Relaxed surfaces of Ti10Al3Sb3 (Fmm2)

Miller indices refer to the conventional cell with roughly a = 14.7 Å, b = 5.2 Å, c = 14.7 Å. A slab's termination, or an adsorbate's site, needn't be the most stable one. Unless it was free, the lattice is the bulk crystal's, which may come from another functional.

A (001) slab (6 Al, 6 Sb and 20 Ti atoms), relaxed in r2SCAN with the first 11 atoms held:
32
Lattice="5.179 0 0 2.5895 7.3649 0 0 0 27.888" pbc="T T F"
Ti 2.589 2.549 11.693
Ti 5.179 4.816 11.693
Ti 1.321 0 13.073
Ti 3.858 0 13.073
Sb 5.179 2.413 13.179
Sb 2.589 4.952 13.179
Ti 2.589 2.646 14.709
Ti 5.179 4.719 14.709
Sb 2.589 0 15.549
Ti 5.179 1.498 15.839
Ti 2.589 5.867 15.839
Ti 5.179 2.932 7.469
Ti 2.589 4.433 7.469
Sb 0 0 7.865
Ti 2.589 1.616 8.483
Ti 5.179 5.749 8.483
Al 1.295 3.682 9.622
Al 3.884 3.682 9.622
Ti 5.179 1.437 10.486
Ti 2.589 5.928 10.486
Al 2.589 0 10.719
Al 1.295 3.682 16.928
Al 3.884 3.682 16.928
Ti 2.589 1.469 17.917
Ti 5.179 5.896 17.917
Al 0 0 18.048
Ti 5.179 2.528 19.145
Ti 2.589 4.837 19.145
Ti 1.332 0 20.246
Ti 3.847 0 20.246
Sb 2.589 2.426 20.599
Sb 5.179 4.939 20.599

A (111) slab (9 Al, 9 Sb and 30 Ti atoms), relaxed in r2SCAN with the first 16 atoms held:
48
Lattice="7.8017 0 0 -0.8595 7.7594 0 0 0 27.879" pbc="T T F"
Ti -0.064 4.007 11.987
Sb 5.228 0.017 12.38
Ti 2.967 5.34 12.668
Ti 4.69 2.689 12.77
Al 0.495 6.575 12.789
Ti -0.064 1.164 12.93
Al 2.073 2.822 13.172
Ti 5.813 5.748 13.588
Ti 2.967 0.502 14.273
Sb 6.605 3.324 14.686
Ti 3.848 3.442 15.041
Ti 1.021 4.973 14.961
Al -0.365 7.344 15.107
Ti 5.813 0.725 15.254
Sb 3.509 6.136 15.498
Ti 1.021 2.166 15.892
Ti 1.529 2.477 7.647
Sb 6.078 6.292 7.712
Ti 6.643 1.251 8.092
Al 2.182 5.049 8.051
Ti 4.677 3.84 8.177
Ti 0.725 7.46 8.449
Al 3.773 1.286 8.525
Ti -0.316 4.158 8.948
Ti 3.833 6.677 9.539
Sb 0.498 1.816 10.192
Ti 5.571 1.911 10.339
Ti 2.769 3.447 10.273
Al 1.359 5.783 10.45
Ti 6.672 6.946 10.6
Sb 5.227 4.614 10.906
Ti 2.754 0.6 11.23
Ti 6.002 5.561 16.674
Sb 3.527 1.522 16.969
Ti 1.252 6.879 17.33
Al 7.41 0.38 17.434
Ti 3.025 4.207 17.456
Ti 5.995 2.735 17.599
Al 0.401 4.349 17.677
Ti 4.079 7.294 18.369
Ti 1.273 2.091 18.883
Ti -0.657 6.416 19.376
Sb 4.828 4.868 19.531
Ti 4.06 2.208 19.686
Ti 1.931 4.923 19.702
Al 6.585 1.129 19.828
Ti 7.233 3.672 20.165
Sb 1.749 7.639 20.18

A (010) slab (12 Al, 12 Sb and 40 Ti atoms), relaxed in r2SCAN:
64
Lattice="10.4117 0 0 -0.0078 10.4117 0 0 0 25.058" pbc="T T F"
Al 5.192 0.103 7.445
Ti 5.141 5.01 7.492
Sb 8.737 1.722 8.448
Sb 6.93 6.936 8.424
Sb 1.676 8.662 8.46
Ti 4.432 8.188 8.742
Ti 2.922 0.765 8.827
Ti 5.997 2.348 8.8
Al 3.463 3.396 8.755
Ti 2.431 5.915 8.812
Ti 7.444 9.642 8.833
Ti 0.841 2.894 8.907
Ti 8.078 4.423 8.857
Ti 9.559 7.545 8.956
Al 0.03 5.225 9.833
Ti 5.175 5.172 9.811
Ti 10.357 10.354 9.782
Al 5.214 0.041 9.991
Ti 8.159 6.051 11.149
Ti 7.547 0.783 11.208
Ti 9.623 2.968 11.18
Ti 2.276 4.397 11.215
Ti 0.75 7.558 11.182
Ti 6.062 8.183 11.164
Ti 2.953 9.625 11.208
Ti 4.363 2.268 11.275
Sb 6.897 3.509 11.319
Sb 3.521 6.94 11.272
Al 8.717 8.757 11.263
Sb 1.645 1.641 11.351
Ti 5.095 5.131 12.503
Al 0.015 5.22 12.486
Al 5.225 0.014 12.572
Ti 10.297 10.336 12.555
Sb 6.847 6.846 13.707
Sb 1.687 8.715 13.739
Sb 8.73 1.734 13.786
Al 3.515 3.551 13.795
Ti 2.337 5.989 13.85
Ti 9.565 7.473 13.783
Ti 7.478 9.603 13.843
Ti 2.957 0.845 13.909
Ti 5.96 2.352 13.876
Ti 0.86 2.977 13.894
Ti 8.163 4.419 13.85
Ti 4.413 8.173 13.878
Al 0.004 5.246 15.067
Al 5.24 0.019 15.225
Ti 10.377 10.377 15.247
Ti 5.155 5.148 15.276
Ti 4.357 2.339 16.102
Ti 7.641 0.709 16.246
Ti 2.242 4.436 16.225
Ti 8.124 5.971 16.231
Ti 6.043 8.1 16.151
Ti 2.869 9.629 16.201
Ti 9.642 2.982 16.316
Ti 0.787 7.554 16.258
Al 8.665 8.602 16.303
Sb 1.728 1.731 16.634
Sb 6.886 3.456 16.598
Sb 3.528 6.928 16.61
Al 10.394 5.309 17.613
Ti 10.343 10.216 17.566

A (100) slab (6 Al, 6 Sb and 20 Ti atoms), relaxed in r2SCAN with the first 11 atoms held:
32
Lattice="5.179 0 0 2.5895 7.3594 0 0 0 27.951" pbc="T T F"
Ti 2.589 4.694 11.738
Ti 5.179 2.632 11.757
Ti 1.321 0.101 13.236
Ti 3.858 0.101 13.236
Al 2.589 2.428 13.236
Sb 5.179 4.984 13.236
Ti 5.179 2.632 14.715
Ti 2.589 4.694 14.734
Sb 2.589 7.354 15.649
Ti 2.589 1.481 15.785
Ti 5.179 5.824 15.882
Ti 2.589 2.942 7.496
Ti 5.179 4.409 7.502
Sb 2.589 0.005 7.912
Ti 5.179 1.619 8.483
Ti 2.589 5.7 8.483
Al 1.293 3.659 9.654
Al 3.886 3.659 9.654
Ti 5.179 5.882 10.522
Ti 2.589 1.449 10.607
Sb 2.589 7.344 10.792
Al 1.297 3.652 16.956
Al 3.882 3.652 16.956
Ti 2.589 5.831 17.999
Sb 2.589 0.004 18.124
Ti 5.179 1.488 18.076
Ti 2.589 2.602 19.203
Ti 5.179 4.745 19.161
Ti 1.2 0.054 20.416
Ti 3.979 0.054 20.416
Al 5.179 2.418 20.575
Sb 2.589 4.916 20.691
